Relaxed structures from a DFT study of Al(CH3)Cl2 adsorbed on Al-terminated γ-TiAl(110)

They can include metastable forms and reference structures, such as a clean host or a free molecule. Learned potentials proposed many of the starting structures, and made any amorphous part.

A slab (Al49CCl2H3Ti36), relaxed in rev-vdW-DF2 with the first 48 atoms held:
91
Lattice="12.1905 0 0 -4.0635 11.2331 0 0 0 25" pbc="T T F"
Al 0 1.404 6
Al 4.064 1.404 6
Al 8.127 1.404 6
Al 0 4.212 6
Al 4.064 4.212 6
Al 8.127 4.212 6
Al 0 7.021 6
Al 4.064 7.021 6
Al 8.127 7.021 6
Al 0 9.829 6
Al 4.064 9.829 6
Al 8.127 9.829 6
Ti 2.032 0 7.404
Ti 6.095 0 7.404
Ti 10.159 0 7.404
Ti 2.032 2.808 7.404
Ti 6.095 2.808 7.404
Ti 10.159 2.808 7.404
Ti -2.032 5.617 7.404
Ti 2.032 5.617 7.404
Ti 6.095 5.617 7.404
Ti -2.032 8.425 7.404
Ti 2.032 8.425 7.404
Ti 6.095 8.425 7.404
Al 0 1.404 8.808
Al 4.064 1.404 8.808
Al 8.127 1.404 8.808
Al 0 4.212 8.808
Al 4.064 4.212 8.808
Al 8.127 4.212 8.808
Al 0 7.021 8.808
Al 4.064 7.021 8.808
Al 8.127 7.021 8.808
Al 0 9.829 8.808
Al 4.064 9.829 8.808
Al 8.127 9.829 8.808
Ti 2.032 0 10.212
Ti 6.095 0 10.212
Ti 10.159 0 10.212
Ti 2.032 2.808 10.212
Ti 6.095 2.808 10.212
Ti 10.159 2.808 10.212
Ti -2.032 5.617 10.212
Ti 2.032 5.617 10.212
Ti 6.095 5.617 10.212
Ti -2.032 8.425 10.212
Ti 2.032 8.425 10.212
Ti 6.095 8.425 10.212
Al 8.126 1.391 11.636
Al 0.005 4.206 11.636
Al 4.059 4.206 11.636
Al 8.127 4.211 11.625
Al -0.002 7.017 11.633
Al 4.065 7.021 11.633
Al 8.127 7.026 11.629
Al -0.003 9.831 11.63
Al 4.062 9.832 11.639
Al 8.131 9.834 11.63
Al 0.012 1.415 11.652
Al 4.053 1.414 11.651
Ti 6.124 2.798 13.039
Ti 10.129 2.797 13.039
Ti 2.034 5.614 13.034
Ti 6.114 5.618 13.037
Ti 10.138 5.616 13.037
Ti -2.032 8.432 13.033
Ti 2.031 8.417 13.041
Ti 6.095 8.43 13.039
Ti 2.036 0.017 13.064
Ti 6.063 0.002 13.066
Ti 10.186 0.004 13.067
Ti 2.034 2.811 13.162
Al -0.046 4.234 14.33
Al 4.111 4.234 14.33
Al 8.125 1.39 14.387
Al 8.126 4.209 14.37
Al -0.011 7.011 14.353
Al 4.074 7.019 14.357
Al 8.128 7.025 14.355
Al -0.004 9.807 14.354
Al 4.061 9.831 14.362
Al 8.133 9.813 14.352
Al -0.062 1.401 14.531
Al 4.127 1.399 14.533
Al 2.034 2.811 15.979
Cl 0.258 1.441 16.85
Cl 3.804 1.43 16.85
H 1.177 4.898 17.259
H 2.95 4.853 17.285
C 2.046 4.226 17.355
H 2.021 3.775 18.359

A slab (Al49CCl2H3Ti36), relaxed in rev-vdW-DF2 with the first 48 atoms held:
91
Lattice="12.1905 0 0 -4.0635 11.2331 0 0 0 25" pbc="T T F"
Al 0 1.404 6
Al 4.064 1.404 6
Al 8.127 1.404 6
Al 0 4.212 6
Al 4.064 4.212 6
Al 8.127 4.212 6
Al 0 7.021 6
Al 4.064 7.021 6
Al 8.127 7.021 6
Al 0 9.829 6
Al 4.064 9.829 6
Al 8.127 9.829 6
Ti 2.032 0 7.404
Ti 6.095 0 7.404
Ti 10.159 0 7.404
Ti 2.032 2.808 7.404
Ti 6.095 2.808 7.404
Ti 10.159 2.808 7.404
Ti -2.032 5.617 7.404
Ti 2.032 5.617 7.404
Ti 6.095 5.617 7.404
Ti -2.032 8.425 7.404
Ti 2.032 8.425 7.404
Ti 6.095 8.425 7.404
Al 0 1.404 8.808
Al 4.064 1.404 8.808
Al 8.127 1.404 8.808
Al 0 4.212 8.808
Al 4.064 4.212 8.808
Al 8.127 4.212 8.808
Al 0 7.021 8.808
Al 4.064 7.021 8.808
Al 8.127 7.021 8.808
Al 0 9.829 8.808
Al 4.064 9.829 8.808
Al 8.127 9.829 8.808
Ti 2.032 0 10.212
Ti 6.095 0 10.212
Ti 10.159 0 10.212
Ti 2.032 2.808 10.212
Ti 6.095 2.808 10.212
Ti 10.159 2.808 10.212
Ti -2.032 5.617 10.212
Ti 2.032 5.617 10.212
Ti 6.095 5.617 10.212
Ti -2.032 8.425 10.212
Ti 2.032 8.425 10.212
Ti 6.095 8.425 10.212
Al -0.008 1.401 11.644
Al 4.072 1.41 11.631
Al 8.122 1.413 11.642
Al -0.003 4.21 11.643
Al 4.068 4.208 11.644
Al 8.123 4.212 11.644
Al 0.002 7.013 11.634
Al 4.064 7.013 11.635
Al 8.127 7.024 11.628
Al 0.001 9.83 11.629
Al 4.064 9.825 11.626
Al 8.123 9.835 11.64
Ti -2.014 8.434 13.037
Ti 2.023 8.418 13.03
Ti 6.089 8.419 13.039
Ti 2.035 11.232 13.013
Ti 2.044 0.008 13.054
Ti 10.121 0.005 13.074
Ti 2.029 2.805 13.06
Ti 6.115 2.829 13.112
Ti 10.146 2.805 13.07
Ti 2.047 5.6 13.066
Ti 6.082 5.607 13.06
Ti 10.151 5.617 13.061
Al 4.076 1.399 14.341
Al 8.139 7.057 14.326
Al 4.052 9.804 14.343
Al -0.01 1.401 14.377
Al -0.002 4.209 14.384
Al 0.005 7.016 14.362
Al 4.055 7.019 14.363
Al 0.016 9.834 14.362
Al 8.124 9.838 14.353
Al 8.126 1.373 14.482
Al 4.01 4.205 14.493
Al 8.228 4.269 14.484
Al 6.336 3.166 15.825
C 7.702 4.48 16.748
H 8.805 4.555 16.717
H 7.289 5.495 16.833
Cl 7.25 1.314 16.852
Cl 4.501 3.838 16.976
H 7.526 3.958 17.707

A slab (Al49CCl2H3Ti36), relaxed in rev-vdW-DF2 with the first 48 atoms held:
91
Lattice="12.1905 0 0 -4.0635 11.2331 0 0 0 25" pbc="T T F"
Al 0 1.404 6
Al 4.064 1.404 6
Al 8.127 1.404 6
Al 0 4.212 6
Al 4.064 4.212 6
Al 8.127 4.212 6
Al 0 7.021 6
Al 4.064 7.021 6
Al 8.127 7.021 6
Al 0 9.829 6
Al 4.064 9.829 6
Al 8.127 9.829 6
Ti 2.032 0 7.404
Ti 6.095 0 7.404
Ti 10.159 0 7.404
Ti 2.032 2.808 7.404
Ti 6.095 2.808 7.404
Ti 10.159 2.808 7.404
Ti -2.032 5.617 7.404
Ti 2.032 5.617 7.404
Ti 6.095 5.617 7.404
Ti -2.032 8.425 7.404
Ti 2.032 8.425 7.404
Ti 6.095 8.425 7.404
Al 0 1.404 8.808
Al 4.064 1.404 8.808
Al 8.127 1.404 8.808
Al 0 4.212 8.808
Al 4.064 4.212 8.808
Al 8.127 4.212 8.808
Al 0 7.021 8.808
Al 4.064 7.021 8.808
Al 8.127 7.021 8.808
Al 0 9.829 8.808
Al 4.064 9.829 8.808
Al 8.127 9.829 8.808
Ti 2.032 0 10.212
Ti 6.095 0 10.212
Ti 10.159 0 10.212
Ti 2.032 2.808 10.212
Ti 6.095 2.808 10.212
Ti 10.159 2.808 10.212
Ti -2.032 5.617 10.212
Ti 2.032 5.617 10.212
Ti 6.095 5.617 10.212
Ti -2.032 8.425 10.212
Ti 2.032 8.425 10.212
Ti 6.095 8.425 10.212
Al -0.008 1.409 11.632
Al 4.073 1.391 11.649
Al 8.123 1.399 11.638
Al 0.001 4.215 11.633
Al 4.061 4.197 11.638
Al 8.128 4.22 11.622
Al 0.005 7.034 11.638
Al 4.059 7.011 11.622
Al 8.126 7.022 11.634
Al 0.012 9.843 11.649
Al 4.059 9.834 11.638
Al 8.118 9.824 11.632
Ti 10.158 0 13.034
Ti 10.143 2.822 13.042
Ti -2.017 5.633 13.037
Ti 2.025 5.618 13.041
Ti 6.089 5.6 13.033
Ti 6.072 8.413 13.042
Ti 1.971 0 13.065
Ti 2.02 2.794 13.058
Ti 6.11 2.792 13.054
Ti -2.037 8.441 13.059
Ti 2.048 8.44 13.055
Ti 6.183 0.001 13.168
Al 8.142 4.25 14.332
Al 4.07 6.982 14.336
Al -0.044 1.41 14.382
Al 4.042 1.395 14.352
Al -0.009 4.217 14.362
Al 4.06 4.192 14.366
Al 0.006 7.037 14.371
Al 8.114 7.023 14.353
Al -0.019 9.843 14.351
Al 8.082 9.82 14.381
Al 8.226 1.452 14.509
Al 4.159 9.782 14.512
Al 6.261 0.005 15.979
Cl 7.797 1.67 16.808
Cl 3.731 9.571 16.811
C 4.923 -0.001 17.433
H 4.269 0.887 17.41
H 0.208 10.343 17.409
H 1.394 11.232 18.397

A slab (Al49CCl2H3Ti36), relaxed in rev-vdW-DF2 with the first 48 atoms held:
91
Lattice="12.1905 0 0 -4.0635 11.2331 0 0 0 25" pbc="T T F"
Al 0 1.404 6
Al 4.064 1.404 6
Al 8.127 1.404 6
Al 0 4.212 6
Al 4.064 4.212 6
Al 8.127 4.212 6
Al 0 7.021 6
Al 4.064 7.021 6
Al 8.127 7.021 6
Al 0 9.829 6
Al 4.064 9.829 6
Al 8.127 9.829 6
Ti 2.032 0 7.404
Ti 6.095 0 7.404
Ti 10.159 0 7.404
Ti 2.032 2.808 7.404
Ti 6.095 2.808 7.404
Ti 10.159 2.808 7.404
Ti -2.032 5.617 7.404
Ti 2.032 5.617 7.404
Ti 6.095 5.617 7.404
Ti -2.032 8.425 7.404
Ti 2.032 8.425 7.404
Ti 6.095 8.425 7.404
Al 0 1.404 8.808
Al 4.064 1.404 8.808
Al 8.127 1.404 8.808
Al 0 4.212 8.808
Al 4.064 4.212 8.808
Al 8.127 4.212 8.808
Al 0 7.021 8.808
Al 4.064 7.021 8.808
Al 8.127 7.021 8.808
Al 0 9.829 8.808
Al 4.064 9.829 8.808
Al 8.127 9.829 8.808
Ti 2.032 0 10.212
Ti 6.095 0 10.212
Ti 10.159 0 10.212
Ti 2.032 2.808 10.212
Ti 6.095 2.808 10.212
Ti 10.159 2.808 10.212
Ti -2.032 5.617 10.212
Ti 2.032 5.617 10.212
Ti 6.095 5.617 10.212
Ti -2.032 8.425 10.212
Ti 2.032 8.425 10.212
Ti 6.095 8.425 10.212
Al 0.004 1.414 11.622
Al 4.058 1.391 11.638
Al 8.129 1.403 11.633
Al 0.002 4.228 11.638
Al 4.063 4.21 11.633
Al 8.126 4.205 11.621
Al -0.009 7.033 11.649
Al 4.072 7.016 11.632
Al 8.131 7.026 11.638
Al -0.012 9.815 11.649
Al 4.073 9.833 11.632
Al 8.131 9.824 11.638
Ti 10.182 0.012 13.041
Ti 2.038 2.807 13.041
Ti 6.081 2.792 13.037
Ti 10.165 2.825 13.032
Ti 6.111 5.603 13.042
Ti 6.098 8.425 13.034
Ti 2.044 5.63 13.058
Ti 10.143 5.633 13.054
Ti 2.091 8.425 13.064
Ti -2.049 11.219 13.055
Ti 2.038 11.217 13.058
Ti -2.12 8.424 13.169
Al -0.007 1.444 14.335
Al 8.112 4.174 14.331
Al 4.058 1.388 14.371
Al 8.14 1.401 14.353
Al 0.003 4.233 14.366
Al 4.073 4.208 14.362
Al 0.022 7.03 14.351
Al 4.108 7.015 14.381
Al 0.019 9.816 14.35
Al 4.109 9.838 14.38
Al 8.028 6.973 14.511
Al 8.031 9.876 14.513
Al -2.196 8.421 15.979
Cl 8.454 6.756 16.809
Cl 8.455 10.087 16.811
H -0.203 7.535 17.405
C -0.859 8.421 17.434
H -0.208 9.312 17.409
H -1.388 8.418 18.402

A slab (Al49CCl2H3Ti36), relaxed in rev-vdW-DF2 with the first 48 atoms held:
91
Lattice="12.1905 0 0 -4.0635 11.2331 0 0 0 25" pbc="T T F"
Al 0 1.404 6
Al 4.064 1.404 6
Al 8.127 1.404 6
Al 0 4.212 6
Al 4.064 4.212 6
Al 8.127 4.212 6
Al 0 7.021 6
Al 4.064 7.021 6
Al 8.127 7.021 6
Al 0 9.829 6
Al 4.064 9.829 6
Al 8.127 9.829 6
Ti 2.032 0 7.404
Ti 6.095 0 7.404
Ti 10.159 0 7.404
Ti 2.032 2.808 7.404
Ti 6.095 2.808 7.404
Ti 10.159 2.808 7.404
Ti -2.032 5.617 7.404
Ti 2.032 5.617 7.404
Ti 6.095 5.617 7.404
Ti -2.032 8.425 7.404
Ti 2.032 8.425 7.404
Ti 6.095 8.425 7.404
Al 0 1.404 8.808
Al 4.064 1.404 8.808
Al 8.127 1.404 8.808
Al 0 4.212 8.808
Al 4.064 4.212 8.808
Al 8.127 4.212 8.808
Al 0 7.021 8.808
Al 4.064 7.021 8.808
Al 8.127 7.021 8.808
Al 0 9.829 8.808
Al 4.064 9.829 8.808
Al 8.127 9.829 8.808
Ti 2.032 0 10.212
Ti 6.095 0 10.212
Ti 10.159 0 10.212
Ti 2.032 2.808 10.212
Ti 6.095 2.808 10.212
Ti 10.159 2.808 10.212
Ti -2.032 5.617 10.212
Ti 2.032 5.617 10.212
Ti 6.095 5.617 10.212
Ti -2.032 8.425 10.212
Ti 2.032 8.425 10.212
Ti 6.095 8.425 10.212
Al 0.001 1.407 11.633
Al 4.062 1.389 11.638
Al 8.128 1.412 11.621
Al 0.005 4.226 11.638
Al 4.059 4.203 11.622
Al 8.125 4.214 11.633
Al 0.012 7.034 11.649
Al 4.059 7.026 11.638
Al 8.118 7.016 11.632
Al 0.01 9.816 11.649
Al 4.06 9.824 11.638
Al 8.119 9.833 11.632
Ti 10.143 0.013 13.042
Ti 2.025 2.81 13.041
Ti 6.089 2.791 13.032
Ti 10.174 2.824 13.036
Ti 6.072 5.604 13.041
Ti 6.093 8.425 13.033
Ti -2.038 5.633 13.058
Ti 2.049 5.631 13.055
Ti -2.091 8.425 13.064
Ti -2.044 11.219 13.058
Ti 2.048 11.217 13.054
Ti 2.12 8.425 13.169
Al 8.143 1.442 14.331
Al 4.07 4.173 14.335
Al -0.009 1.409 14.362
Al 4.06 1.383 14.366
Al 0.006 4.229 14.371
Al 8.114 4.215 14.353
Al -0.019 7.034 14.351
Al 8.082 7.012 14.38
Al -0.022 9.82 14.351
Al 8.083 9.835 14.381
Al 4.16 6.974 14.512
Al 4.163 9.876 14.511
Al 2.196 8.429 15.979
Cl 3.735 6.761 16.81
Cl 3.739 10.092 16.81
H 0.208 7.542 17.41
C 0.861 8.43 17.436
H 0.207 9.318 17.407
H 1.391 8.432 18.402
